Relaxed structures from a DFT study of S on O's site in InGaZnO4 (P2/m)

They can include metastable forms and reference structures, such as a clean host or a free molecule. Learned potentials proposed many of the starting structures, and made any amorphous part.

A periodic cell (Ga24In24O95SZn24, charge +6), relaxed in HSE06:
168
Lattice="-6.6269 -7.6318 8.5523 -6.6422 7.5823 -8.6074 -3.3892 -9.5682 -8.6349" pbc="T T T"
O -9.903 -1.993 -14.916
Ga -8.353 -2.936 -14.574
O -9.976 -0.079 -12.856
O -11.653 -2.922 -12.759
O -8.311 -2.961 -12.713
O -8.411 2.725 -12.704
O -6.691 -5.75 -12.602
O -9.96 -5.727 -12.634
In -10.012 -1.967 -11.819
In -11.687 -4.791 -11.739
In -8.387 0.859 -11.657
In -8.345 -4.814 -11.557
In -6.694 -1.977 -11.537
O -11.736 -6.689 -10.686
O -8.44 -1.054 -10.667
O -10.036 -3.817 -10.606
O -8.363 -6.686 -10.459
O -6.753 -3.856 -10.514
O -6.739 1.842 -10.5
Ga -10.02 -3.861 -8.784
Zn -8.334 -0.98 -8.771
Ga -14.964 -6.793 -8.651
Zn -11.677 -6.744 -8.688
Zn -13.304 -3.871 -8.68
Ga -6.732 -9.59 -8.567
O -13.359 -7.841 -8.604
Zn -5.029 -6.745 -8.593
Zn -6.678 -3.85 -8.562
Ga -6.649 1.875 -8.568
Ga -8.307 4.724 -8.6
Ga -8.403 -6.753 -8.527
Ga -4.997 -0.957 -8.503
O -6.649 3.78 -8.531
O -6.775 -7.706 -8.364
O -10.004 -7.693 -8.344
O -8.5 -4.796 -8.273
O -4.95 -4.781 -8.281
O -10.094 -1.994 -8.296
Ga -13.325 -9.624 -8.241
O -11.519 -4.743 -8.187
O -6.691 -1.845 -8.175
O -8.276 0.892 -8.213
O -6.76 -9.645 -6.479
O -14.954 -6.835 -6.542
O -8.436 -6.777 -6.459
O -6.661 1.901 -6.489
O -8.298 4.68 -6.493
O -13.353 -9.657 -6.353
O -10.004 -9.577 -6.353
O -11.625 -6.716 -6.379
O -4.932 -6.711 -6.367
O -13.281 -3.856 -6.394
O -3.375 -3.851 -6.442
O -6.577 -3.84 -6.379
O -5.024 -0.943 -6.434
O -9.927 1.963 -6.383
Zn -9.99 -1.942 -6.311
O -4.861 4.756 -6.257
Ga -8.378 -10.523 -6.16
Ga -3.314 -7.682 -6.197
Ga -11.702 -4.836 -6.18
Ga -4.95 -4.823 -6.181
Ga -6.574 -1.961 -6.193
Ga -8.307 1.04 -6.222
Zn -5.021 -10.523 -6.14
Ga -10.022 -7.705 -6.111
Zn -6.683 -7.689 -6.1
Zn -8.275 -4.843 -6.14
Zn -3.319 -1.909 -6.026
Zn -4.966 0.981 -5.99
Zn -11.617 -10.54 -5.85
Zn -13.302 -7.652 -5.934
O -8.308 -0.948 -5.919
Zn -6.659 3.778 -5.933
O -10.079 -3.834 -5.813
O -11.662 -1.053 -5.846
O -6.715 -13.231 -4.279
O -6.485 -2.051 -4.255
O -8.298 1.197 -4.263
O -8.382 -10.52 -4.213
O -10.024 -7.69 -4.176
O -11.896 -4.949 -4.193
O -4.945 -4.838 -4.244
O -6.646 -7.676 -4.12
O -8.101 -4.9 -4.123
O -10.032 -13.303 -3.998
O -13.308 -7.73 -4.011
O -3.33 -1.914 -4.044
O -4.966 0.989 -4.006
O -11.655 -10.548 -3.947
In -10.003 -4.259 -3.668
In -11.973 -0.792 -3.715
In -7.983 -0.76 -3.699
In -6.693 -9.592 -3.17
In -4.988 -6.723 -3.17
In -9.962 2.081 -3.193
In -13.471 -3.978 -3.133
In -6.523 -3.938 -3.14
In -3.36 -3.849 -3.064
In -8.353 -12.365 -3.029
In -9.986 -9.569 -3.01
In -11.696 -6.807 -2.968
In -8.275 -6.793 -3.044
In -4.937 -0.963 -3.009
In -1.741 -0.96 -3.005
In -11.656 -12.415 -2.873
In -3.314 1.886 -2.94
In -6.6 1.969 -2.946
O -9.971 -0.565 -2.661
O -11.158 -2.624 -2.605
O -8.783 -2.607 -2.605
O -9.991 -5.767 -2.202
O -6.725 -0.049 -2.168
O -4.989 -8.622 -2.054
O -5.04 -2.91 -2.072
O -11.701 -14.374 -2.018
O -8.314 -14.312 -1.983
O -6.665 -11.442 -2.048
O -8.298 -8.664 -2.039
O -6.607 -5.783 -1.957
O -3.404 -5.783 -2.043
O -9.961 -11.447 -1.894
O -11.666 -8.662 -1.879
O -1.69 -2.893 -1.935
S -9.97 -1.923 -1.889
O -3.329 -0.009 -1.887
Ga -5.023 -8.575 -0.234
Zn -9.958 -5.706 -0.18
Zn -13.226 -0.08 -0.193
Zn -8.311 -8.592 -0.051
Zn -3.35 -5.704 -0.086
Zn -5.023 -2.859 -0.079
Zn -6.662 -0.036 -0.14
Ga -9.965 -11.472 0.034
Ga -6.705 -5.727 -0.027
O -9.888 -3.754 -0.033
O -6.799 -3.819 -0.003
O -11.652 -6.697 0.119
O -8.383 -1.05 0.091
O -9.917 -15.32 0.243
O -8.352 -12.486 0.182
O -10.019 -9.58 0.222
O -11.513 -0.981 0.204
O -1.687 -0.971 0.189
O -5.071 -6.787 0.287
O -8.296 -6.646 0.271
O -3.289 -3.761 0.297
Zn -11.611 -2.932 0.252
O -4.971 -0.924 0.279
O -6.497 -9.471 0.409
Ga -8.328 -2.902 0.374
O -6.723 -5.67 2.086
O -8.23 -8.519 2.241
O -9.897 -5.625 2.249
O -4.976 -2.831 2.216
O -8.385 -2.917 2.263
Ga -6.683 -9.573 2.412
Zn -4.998 -6.58 2.414
Ga -3.318 -3.736 2.402
Zn -8.339 -12.468 2.473
Ga -8.297 -6.639 2.46
Zn -6.591 -3.83 2.72
Ga -9.939 -3.856 2.757
O -6.845 -9.709 4.392
O -8.288 -6.658 4.403
O -4.966 -6.394 4.444
In -6.66 -5.646 5.599
O -6.617 -7.664 6.403

A periodic cell (Ga24In24O95SZn24, charge +5, net moment 1 μB), relaxed in HSE06:
168
Lattice="-6.6269 -7.6318 8.5523 -6.6422 7.5823 -8.6074 -3.3892 -9.5682 -8.6349" pbc="T T T"
O -9.907 -1.99 -14.909
Ga -8.355 -2.934 -14.578
O -9.976 -0.077 -12.855
O -11.653 -2.922 -12.757
O -8.31 -2.96 -12.715
O -8.41 2.724 -12.704
O -6.69 -5.751 -12.608
O -9.961 -5.728 -12.634
In -10.011 -1.966 -11.816
In -11.686 -4.79 -11.735
In -8.386 0.859 -11.651
In -8.345 -4.816 -11.559
In -6.694 -1.976 -11.535
O -11.734 -6.688 -10.685
O -8.439 -1.056 -10.663
O -10.034 -3.818 -10.605
O -8.363 -6.692 -10.466
O -6.75 -3.86 -10.519
O -6.736 1.841 -10.501
Ga -10.019 -3.861 -8.779
Zn -8.339 -0.982 -8.761
Ga -14.966 -6.793 -8.654
Zn -11.677 -6.745 -8.69
Zn -13.305 -3.872 -8.681
Ga -6.731 -9.59 -8.572
O -13.362 -7.841 -8.608
Zn -5.027 -6.747 -8.597
Zn -6.678 -3.85 -8.565
Ga -6.648 1.876 -8.571
Ga -8.307 4.726 -8.602
Ga -8.402 -6.755 -8.533
Ga -4.995 -0.958 -8.508
O -6.65 3.782 -8.534
O -6.773 -7.708 -8.37
O -10.003 -7.697 -8.347
O -8.496 -4.804 -8.283
O -4.948 -4.784 -8.289
O -10.095 -1.996 -8.294
Ga -13.325 -9.622 -8.239
O -11.523 -4.749 -8.197
O -6.684 -1.848 -8.186
O -8.273 0.897 -8.22
O -6.759 -9.644 -6.481
O -14.956 -6.835 -6.545
O -8.433 -6.78 -6.465
O -6.658 1.905 -6.492
O -8.297 4.684 -6.493
O -13.352 -9.654 -6.351
O -10.003 -9.577 -6.354
O -11.628 -6.724 -6.388
O -4.932 -6.712 -6.372
O -13.285 -3.859 -6.405
O -3.375 -3.853 -6.447
O -6.573 -3.842 -6.387
O -5.02 -0.946 -6.441
O -9.924 1.967 -6.386
Zn -9.985 -1.942 -6.299
O -4.863 4.755 -6.253
Ga -8.377 -10.522 -6.162
Ga -3.315 -7.682 -6.195
Ga -11.704 -4.84 -6.187
Ga -4.95 -4.824 -6.183
Ga -6.575 -1.96 -6.198
Ga -8.304 1.038 -6.224
Zn -5.022 -10.521 -6.137
Ga -10.021 -7.705 -6.116
Zn -6.683 -7.688 -6.101
Zn -8.277 -4.841 -6.146
Zn -3.32 -1.911 -6.029
Zn -4.967 0.978 -5.995
Zn -11.617 -10.538 -5.852
Zn -13.305 -7.651 -5.933
O -11.671 -1.049 -5.861
O -8.292 -0.94 -5.935
Zn -6.659 3.779 -5.933
O -10.08 -3.848 -5.834
O -6.713 -13.23 -4.279
O -6.483 -2.055 -4.256
O -8.298 1.196 -4.262
O -8.381 -10.519 -4.215
O -10.023 -7.69 -4.182
O -11.897 -4.948 -4.2
O -4.942 -4.839 -4.246
O -6.645 -7.676 -4.123
O -8.099 -4.895 -4.129
O -10.03 -13.305 -4.002
O -13.309 -7.73 -4.012
O -3.329 -1.915 -4.048
O -4.965 0.988 -4.01
O -11.655 -10.548 -3.949
In -10.002 -4.24 -3.679
In -11.958 -0.801 -3.723
In -8.001 -0.773 -3.703
In -6.692 -9.589 -3.168
In -4.988 -6.722 -3.167
In -9.96 2.079 -3.192
In -8.277 -6.786 -3.051
In -13.468 -3.977 -3.131
In -6.522 -3.936 -3.142
In -3.358 -3.849 -3.064
In -8.353 -12.366 -3.033
In -9.986 -9.566 -3.014
In -11.693 -6.8 -2.976
In -4.941 -0.965 -3.017
In -1.737 -0.962 -3.011
In -6.603 1.963 -2.953
In -11.655 -12.418 -2.879
In -3.314 1.883 -2.946
O -11.165 -2.622 -2.582
O -8.784 -2.607 -2.565
O -9.977 -0.557 -2.615
O -9.99 -5.757 -2.207
O -6.729 -0.054 -2.174
O -4.99 -8.622 -2.053
O -5.036 -2.91 -2.071
O -11.699 -14.377 -2.023
O -8.318 -14.312 -1.985
O -6.668 -11.441 -2.049
O -8.3 -8.659 -2.044
O -6.609 -5.782 -1.959
O -3.404 -5.781 -2.041
O -9.962 -11.447 -1.9
O -11.662 -8.658 -1.885
O -1.692 -2.89 -1.935
S -9.978 -1.922 -1.862
O -3.329 -0.011 -1.89
Ga -5.021 -8.576 -0.228
Zn -9.957 -5.708 -0.189
Zn -13.225 -0.081 -0.202
Zn -6.662 -0.038 -0.151
Zn -8.31 -8.591 -0.056
Zn -3.35 -5.704 -0.083
Zn -5.021 -2.859 -0.08
Ga -9.965 -11.474 0.029
Ga -6.703 -5.727 -0.028
O -9.889 -3.76 0.001
O -6.796 -3.818 0.002
O -11.649 -6.697 0.118
O -8.383 -1.048 0.101
O -9.918 -15.324 0.24
O -8.355 -12.489 0.176
O -10.017 -9.583 0.213
O -11.518 -0.979 0.229
O -1.686 -0.968 0.188
O -5.073 -6.783 0.283
O -8.297 -6.644 0.27
O -3.288 -3.757 0.298
Zn -11.614 -2.934 0.256
O -4.971 -0.922 0.28
O -6.504 -9.471 0.4
Ga -8.325 -2.902 0.377
O -6.723 -5.671 2.087
O -8.235 -8.52 2.237
O -4.975 -2.829 2.216
O -9.896 -5.63 2.254
O -8.38 -2.915 2.266
Ga -6.685 -9.574 2.406
Zn -4.994 -6.584 2.411
Ga -3.316 -3.735 2.403
Zn -8.338 -12.468 2.474
Ga -8.297 -6.642 2.457
Ga -9.938 -3.858 2.749
Zn -6.588 -3.832 2.715
O -6.845 -9.711 4.388
O -8.287 -6.659 4.401
O -4.962 -6.396 4.442
In -6.656 -5.652 5.593
O -6.611 -7.669 6.398

A periodic cell (Ga24In24O95SZn24, charge +6), relaxed in HSE06:
168
Lattice="-6.6269 -7.6318 8.5523 -6.6422 7.5823 -8.6074 -3.3892 -9.5682 -8.6349" pbc="T T T"
O -9.847 -2.007 -15.055
Ga -8.39 -2.953 -14.439
O -6.735 -5.738 -12.759
O -9.979 -0.126 -12.832
O -9.973 -5.642 -12.738
O -11.637 -2.846 -12.719
O -8.333 2.742 -12.695
O -8.345 -2.916 -12.633
In -11.681 -4.745 -11.739
In -8.361 0.863 -11.669
In -8.353 -4.809 -11.56
In -10.036 -1.953 -11.611
In -6.681 -1.961 -11.504
O -11.708 -6.744 -10.765
O -8.379 -6.735 -10.577
O -6.708 -3.885 -10.586
O -8.393 -1.013 -10.617
O -10.04 -3.868 -10.533
O -6.707 1.837 -10.523
Zn -11.684 -6.721 -8.754
Zn -5.039 -6.75 -8.667
Zn -8.361 -0.994 -8.691
Ga -6.686 -9.595 -8.629
O -13.418 -7.701 -8.643
Ga -8.35 -6.704 -8.613
Ga -10.031 -3.905 -8.625
Zn -6.68 -3.889 -8.628
Ga -6.654 1.892 -8.616
Ga -5.01 -0.981 -8.543
Zn -9.728 -9.413 -8.391
O -6.781 -7.718 -8.422
O -9.968 -7.575 -8.413
O -8.415 -4.842 -8.393
O -6.686 3.768 -8.392
O -11.624 -4.812 -8.296
O -4.979 -4.806 -8.269
O -10.058 -2.015 -8.341
O -8.278 0.952 -8.251
Ga -13.627 -9.432 -8.249
O -6.651 -1.908 -8.242
O -6.753 -9.61 -6.467
O -14.98 -6.82 -6.53
O -3.388 -3.887 -6.459
O -8.345 4.728 -6.472
O -13.431 -9.673 -6.433
O -9.971 -9.547 -6.382
O -11.628 -6.767 -6.408
O -8.416 -6.759 -6.425
O -4.944 -6.739 -6.361
O -10.058 -3.96 -6.369
O -13.271 -3.854 -6.381
O -11.729 -1.024 -6.409
O -5.021 -0.989 -6.418
O -6.663 1.905 -6.414
O -4.882 4.871 -6.408
O -6.6 -3.862 -6.308
Ga -6.561 -1.993 -6.274
Ga -8.301 1.069 -6.298
Ga -3.318 -7.682 -6.168
Ga -11.693 -4.865 -6.218
Ga -4.963 -4.854 -6.191
Zn -10.122 -2.042 -6.219
O -8.258 -0.93 -6.225
O -9.947 1.933 -6.25
Ga -8.307 -10.534 -6.061
Zn -5.019 -10.496 -6.096
Zn -6.685 -7.679 -6.066
Zn -8.326 -4.828 -6.062
Zn -3.312 -1.954 -6.077
Zn -6.631 3.854 -6.104
Ga -10.005 -7.632 -6.037
Zn -5 0.935 -6.009
Zn -11.638 -10.525 -5.883
Zn -13.324 -7.611 -5.934
O -6.713 -13.242 -4.267
O -11.749 -4.936 -4.269
O -8.386 -10.487 -4.174
O -10.017 -7.679 -4.154
O -4.952 -4.853 -4.246
O -13.347 -2.018 -4.222
O -6.594 -1.978 -4.229
O -8.281 1.056 -4.219
O -10.013 -13.363 -4.068
O -6.683 -7.627 -4.081
O -10.066 -1.988 -4.062
O -3.312 -1.979 -4.091
In -8.353 -0.959 -4.136
O -11.655 -10.519 -4
O -13.293 -7.739 -4.031
O -8.308 -4.668 -4.008
O -5.118 0.863 -3.951
O -11.435 0.786 -3.922
In -10.149 -3.98 -3.277
In -6.535 -3.929 -3.205
In -9.969 2.078 -3.225
In -6.639 2.053 -3.151
In -8.378 -12.372 -3.056
In -6.691 -9.537 -3.069
In -4.993 -6.744 -3.129
In -13.369 -3.929 -3.131
In -3.318 -3.881 -3.081
In -4.912 -1.056 -3.098
In -1.719 -0.988 -3.079
In -11.668 -12.455 -3.013
In -9.997 -9.563 -2.98
In -11.679 -6.759 -3.026
In -8.326 -6.707 -3.05
In -11.79 -1.112 -3.041
In -3.335 1.877 -3.018
O -11.668 -3.036 -2.152
O -11.713 -14.382 -2.097
O -6.698 -11.455 -2.091
O -10.008 -5.76 -2.106
O -3.391 -5.782 -2.081
O -5.054 -2.923 -2.097
O -8.362 -14.314 -2.048
O -8.346 -8.599 -2.039
O -6.648 -5.736 -1.983
O -10.014 -11.472 -1.937
O -11.656 -8.625 -1.908
O -5.023 -8.594 -1.934
O -1.704 -2.894 -1.938
O -3.373 -0.041 -1.948
O -6.934 -0.336 -1.798
O -8.148 -2.458 -1.52
S -8.281 -0.944 -1.511
O -11.429 -0.906 -0.418
Zn -11.597 -2.893 -0.159
Ga -8.394 -14.3 -0.105
Zn -6.689 -11.454 -0.107
Zn -8.327 -8.603 -0.053
Zn -9.993 -5.824 -0.12
Ga -6.621 -5.848 -0.061
Zn -3.368 -5.729 -0.129
Zn -4.965 -2.907 -0.101
Ga -10.009 -11.484 0
Ga -5.04 -8.615 -0.011
Ga -1.678 -2.867 -0.002
O -8.474 -0.662 -0.018
O -8.394 -12.458 0.141
O -9.934 -15.289 0.231
O -10.046 -9.599 0.187
O -5.031 -6.75 0.227
O -11.703 -6.738 0.181
O -6.623 -3.994 0.231
O -1.696 -0.982 0.201
O -6.621 -9.529 0.31
O -8.254 -6.636 0.329
O -9.94 -3.891 0.271
O -3.275 -3.815 0.32
Ga -8.267 -3.269 0.299
O -4.873 -0.991 0.257
O -8.35 -2.844 2.125
O -8.264 -8.552 2.244
O -6.669 -5.787 2.291
O -9.925 -5.692 2.315
O -4.943 -2.808 2.254
Ga -6.68 -9.558 2.435
Ga -3.312 -3.752 2.415
Zn -8.322 -12.446 2.479
Ga -8.294 -6.678 2.481
Ga -9.992 -3.833 2.546
Zn -4.978 -6.705 2.607
Zn -6.556 -3.875 2.632
O -8.352 -6.692 4.412
In -6.653 -5.734 5.516
O -6.747 -7.639 6.46
Zn -6.63 -7.641 8.438

A periodic cell (Ga24In24O95SZn24, charge +4), relaxed in HSE06:
168
Lattice="-6.6269 -7.6318 8.5523 -6.6422 7.5823 -8.6074 -3.3892 -9.5682 -8.6349" pbc="T T T"
O -9.884 -2.009 -15.016
Ga -8.398 -2.946 -14.438
O -9.989 -0.111 -12.818
O -6.771 -5.782 -12.722
O -9.986 -5.683 -12.704
O -11.637 -2.863 -12.689
O -8.345 2.758 -12.701
O -8.371 -2.932 -12.613
In -11.675 -4.77 -11.712
In -8.363 0.874 -11.669
In -10.037 -1.951 -11.598
In -8.364 -4.833 -11.537
In -6.68 -1.965 -11.536
O -11.712 -6.784 -10.748
O -6.697 -3.892 -10.603
O -8.389 -1.008 -10.618
O -8.408 -6.777 -10.547
O -10.047 -3.874 -10.517
Ga -14.968 -6.813 -8.669
Zn -11.67 -6.784 -8.733
Zn -5.019 -6.759 -8.665
Zn -8.361 -0.988 -8.687
Ga -6.699 -9.592 -8.611
O -13.349 -7.829 -8.57
Ga -8.363 -6.749 -8.587
Ga -10.04 -3.929 -8.606
Zn -6.672 -3.906 -8.643
Ga -6.639 1.911 -8.624
Zn -9.948 -9.562 -8.365
O -6.762 -7.717 -8.41
O -8.413 -4.871 -8.431
O -10.083 -2.007 -8.362
O -6.682 3.793 -8.427
Ga -13.328 -9.637 -8.251
O -9.964 -7.638 -8.295
O -11.639 -4.858 -8.313
O -4.962 -4.817 -8.276
O -6.635 -1.907 -8.279
O -8.282 0.977 -8.282
O -14.978 -6.824 -6.528
O -10.059 -3.981 -6.455
O -3.385 -3.885 -6.453
O -11.767 -1 -6.462
O -5.007 -0.976 -6.473
O -6.646 1.922 -6.479
O -8.337 4.723 -6.466
O -13.49 -9.646 -6.359
O -6.715 -9.604 -6.443
O -11.626 -6.767 -6.363
O -8.378 -6.733 -6.412
O -13.27 -3.858 -6.399
O -6.598 -3.864 -6.371
O -9.89 -9.517 -6.262
O -4.931 -6.728 -6.347
Zn -10.166 -2.055 -6.275
Ga -6.541 -1.993 -6.307
O -8.248 -0.921 -6.302
Ga -8.297 1.098 -6.327
O -9.963 1.952 -6.317
O -4.902 4.854 -6.341
Ga -3.317 -7.689 -6.16
Ga -11.695 -4.883 -6.217
Ga -4.965 -4.845 -6.181
Ga -8.289 -10.516 -6.067
Zn -5.011 -10.504 -6.071
Zn -6.669 -7.672 -6.053
Ga -9.975 -7.631 -6.068
Zn -8.317 -4.814 -6.062
Zn -3.324 -1.95 -6.072
Zn -6.625 3.855 -6.071
Zn -13.322 -7.67 -5.96
Zn -5.006 0.933 -6.022
Zn -11.631 -10.554 -5.939
O -6.7 -13.261 -4.261
O -11.737 -4.904 -4.27
O -6.56 -1.988 -4.309
O -8.279 1.1 -4.326
O -8.343 -10.511 -4.155
O -9.999 -7.638 -4.152
O -4.996 -4.819 -4.232
O -10.151 -2.031 -4.223
In -8.381 -0.984 -4.231
O -6.679 -7.615 -4.065
O -3.345 -1.945 -4.084
O -9.97 -13.405 -4.036
O -11.649 -10.526 -4.026
O -13.298 -7.72 -4.03
O -8.314 -4.649 -4.028
O -11.44 0.791 -3.97
O -5.106 0.87 -3.979
In -10.133 -3.941 -3.256
In -9.948 2.046 -3.244
In -11.665 -12.467 -3.057
In -6.69 -9.539 -3.061
In -5.011 -6.71 -3.108
In -13.37 -3.92 -3.137
In -6.587 -3.869 -3.145
In -3.343 -3.856 -3.095
In -11.797 -1.12 -3.136
In -4.973 -1.029 -3.068
In -1.734 -0.978 -3.067
In -6.653 1.99 -3.124
In -8.36 -12.397 -3.033
In -9.987 -9.565 -3.037
In -11.667 -6.744 -3.042
In -8.33 -6.685 -3.04
In -3.34 1.871 -3.01
O -11.67 -2.995 -2.166
O -11.706 -14.388 -2.095
O -6.688 -11.468 -2.076
O -8.352 -8.595 -2.054
O -3.394 -5.757 -2.084
O -10.01 -5.721 -2.097
O -5.059 -2.897 -2.08
O -8.306 -14.367 -2.015
O -10.007 -11.481 -1.955
O -13.33 -5.778 -1.985
O -6.672 -5.694 -1.964
O -1.71 -2.886 -1.957
O -11.642 -8.626 -1.94
O -5.029 -8.576 -1.933
S -8.356 -0.877 -1.874
O -3.384 -0.036 -1.939
O -6.912 -0.23 -1.784
O -8.228 -2.432 -1.649
O -11.377 -0.919 -0.296
Zn -11.573 -2.876 -0.155
Zn -6.694 -11.481 -0.097
Zn -8.344 -8.587 -0.073
Zn -9.971 -5.722 -0.101
Zn -3.389 -5.695 -0.125
Zn -5.005 -2.866 -0.073
Zn -13.195 -0.089 -0.14
Ga -9.993 -11.509 -0.022
Ga -11.618 -8.602 -0.026
Ga -5.073 -8.579 -0.014
Ga -6.677 -5.737 -0.015
Ga -1.676 -2.849 -0.014
O -8.389 -12.514 0.136
O -11.679 -6.718 0.132
O -9.925 -15.311 0.237
O -10.04 -9.62 0.168
O -5.075 -6.701 0.196
O -6.707 -3.87 0.229
O -1.687 -0.971 0.18
O -6.643 -9.538 0.289
O -8.275 -6.631 0.318
O -9.902 -3.802 0.333
O -3.286 -3.772 0.306
Ga -8.292 -2.907 0.347
O -4.894 -0.952 0.315
O -8.301 -1 0.596
O -8.282 -8.548 2.229
O -6.682 -5.777 2.232
O -9.94 -5.715 2.313
O -8.342 -2.981 2.313
O -4.942 -2.805 2.281
Ga -6.704 -9.558 2.402
Ga -3.316 -3.738 2.414
Zn -8.323 -12.458 2.472
Ga -8.305 -6.673 2.47
Zn -4.989 -6.68 2.564
Ga -9.988 -3.853 2.552
Zn -6.58 -3.868 2.64
O -6.741 -9.6 4.351
O -8.331 -6.692 4.411
In -6.635 -5.749 5.559
O -6.711 -7.67 6.464

A periodic cell (Ga24In24O95SZn24, charge +5, net moment 1 μB), relaxed in HSE06:
168
Lattice="-6.6269 -7.6318 8.5523 -6.6422 7.5823 -8.6074 -3.3892 -9.5682 -8.6349" pbc="T T T"
Zn -10.02 -2.349 -16.791
O -9.921 -1.933 -14.896
Ga -8.318 -2.929 -14.429
O -13.366 -5.789 -12.818
O -6.639 -5.791 -12.714
O -9.964 -5.742 -12.662
O -9.989 -0.093 -12.656
O -8.326 2.772 -12.662
O -11.605 -2.883 -12.591
O -8.367 -2.909 -12.61
In -11.667 -4.836 -11.663
In -6.687 -1.895 -11.552
In -8.361 -4.845 -11.544
In -8.315 0.915 -11.545
In -10.019 -1.978 -11.44
O -11.689 -6.738 -10.688
O -8.33 -6.781 -10.568
O -6.671 -3.885 -10.644
O -8.355 -0.994 -10.572
O -10.023 -3.911 -10.477
Ga -14.86 -6.665 -8.717
Zn -11.667 -6.72 -8.704
Zn -6.714 -3.821 -8.656
Ga -8.416 -6.758 -8.618
Zn -8.342 -0.979 -8.588
Ga -5.023 -0.975 -8.575
Ga -6.659 1.886 -8.568
O -13.381 -7.739 -8.479
Ga -10.033 -3.895 -8.539
O -6.8 -7.746 -8.449
O -8.397 -4.88 -8.43
O -10.071 -1.997 -8.41
O -6.707 3.78 -8.402
O -9.998 -7.666 -8.318
Zn -5.363 -6.545 -8.283
O -11.666 -4.792 -8.263
O -4.982 -4.728 -8.301
O -6.621 -1.909 -8.294
O -8.267 0.972 -8.272
O -15.159 -6.841 -6.67
O -13.524 -9.648 -6.593
O -6.713 -9.627 -6.497
O -8.384 -6.779 -6.475
O -10.031 -3.921 -6.473
O -3.388 -3.886 -6.453
O -5.052 -1.006 -6.461
O -9.961 -9.557 -6.387
O -11.65 -6.719 -6.371
O -11.671 -1.075 -6.439
O -8.252 -0.944 -6.351
O -6.686 1.901 -6.445
O -8.336 4.744 -6.426
O -4.911 -6.714 -6.349
O -13.273 -3.806 -6.25
O -6.597 -3.827 -6.341
O -9.898 1.918 -6.324
O -4.909 4.854 -6.306
Zn -11.718 -10.477 -6.166
Ga -8.349 -10.51 -6.165
Ga -10.018 -7.674 -6.188
Ga -11.658 -4.825 -6.162
Ga -6.644 -1.931 -6.157
Zn -13.363 -7.703 -6.106
Zn -8.317 -4.834 -6.096
Ga -4.981 -4.744 -6.067
Zn -9.941 -1.984 -6.08
Zn -3.367 -1.94 -6.098
Ga -8.269 0.949 -6.141
Zn -5.011 0.927 -6.09
Zn -6.74 -7.728 -6
Zn -6.636 3.816 -6.012
Zn -5.111 -10.55 -5.894
Ga -3.346 -7.646 -5.864
O -10.045 -13.202 -4.154
O -8.337 -10.496 -4.219
O -11.702 -10.391 -4.164
O -10.007 -7.663 -4.25
O -11.643 -4.836 -4.232
O -5.004 -4.847 -4.18
O -6.654 -1.964 -4.217
O -8.287 0.932 -4.211
O -13.352 -7.666 -4.122
O -6.618 -7.667 -4.07
O -8.276 -4.823 -4.122
O -9.87 -2.002 -4.108
O -3.422 -1.993 -4.106
O -13.258 -1.813 -4.068
O -11.5 0.754 -4.067
O -5.035 0.884 -4.101
In -11.683 -12.265 -3.224
In -8.341 -6.729 -3.16
In -1.82 -1.066 -3.192
In -3.44 1.832 -3.177
In -8.338 -12.379 -3.075
In -10 -9.533 -3.133
In -11.657 -6.721 -3.131
In -13.29 -3.888 -3.128
In -9.94 -3.919 -3.13
In -6.67 -3.848 -3.119
In -8.258 -0.998 -3.118
In -5.042 -1.017 -3.062
In -9.911 1.878 -3.072
In -6.661 1.873 -3.075
In -6.687 -9.558 -3.041
In -5.02 -6.711 -3.01
In -3.367 -3.878 -3.049
In -11.442 -1.111 -3.041
O -6.701 -11.466 -2.067
O -8.363 -8.6 -2.095
O -9.977 -5.807 -2.109
O -11.614 -3.005 -2.137
O -5.044 -2.934 -2.06
O -6.663 -0.045 -2.065
O -8.362 -14.317 -2.024
O -10.034 -11.455 -2.004
O -11.632 -8.595 -1.967
O -13.272 -5.76 -1.963
O -6.686 -5.753 -2.001
O -3.393 -5.755 -2.011
O -8.301 -2.921 -1.956
O -1.685 -2.867 -1.981
O -9.861 -0.019 -2.019
O -3.311 -0.025 -1.987
O -11.564 -14.551 -1.856
O -5.058 -8.577 -1.869
S -10.619 -15.689 -1.556
O -11.632 -0.939 -0.297
O -10.03 -15.405 -0.173
Zn -9.975 -5.755 -0.16
Ga -6.671 -5.739 -0.155
Zn -11.603 -2.935 -0.152
Ga -10.004 -11.455 -0.055
Zn -6.671 -11.408 -0.093
Zn -8.337 -8.593 -0.143
Zn -4.986 -2.88 -0.094
Ga -9.994 -0.051 -0.081
Zn -6.661 -0.036 -0.088
Zn -3.336 -5.717 -0.04
Ga -8.35 -2.897 -0.047
Ga -1.69 -2.901 -0.031
Ga -3.352 -0.054 -0.022
O -8.382 -12.422 0.145
Ga -5.049 -8.615 0.055
O -1.714 -1.003 0.079
O -10.022 -9.582 0.186
O -11.664 -6.719 0.197
O -8.396 -1.022 0.2
O -5.116 -6.694 0.278
O -6.733 -3.91 0.258
O -9.926 -3.846 0.331
O -3.279 -3.78 0.322
O -4.94 -0.947 0.288
O -6.674 -9.497 0.362
O -8.221 -6.637 0.384
O -8.379 -2.858 2.177
O -4.902 -2.814 2.261
O -8.262 -8.549 2.409
Ga -8.312 -6.688 2.371
Zn -4.878 -6.74 2.411
O -9.889 -5.7 2.383
Ga -9.938 -3.816 2.448
Zn -6.644 -3.696 2.371
Zn -8.329 -12.433 2.516
Ga -6.649 -9.518 2.488
O -6.673 -5.748 2.503
Ga -3.291 -3.781 2.476
O -8.279 -6.699 4.537
In -6.475 -5.635 4.616
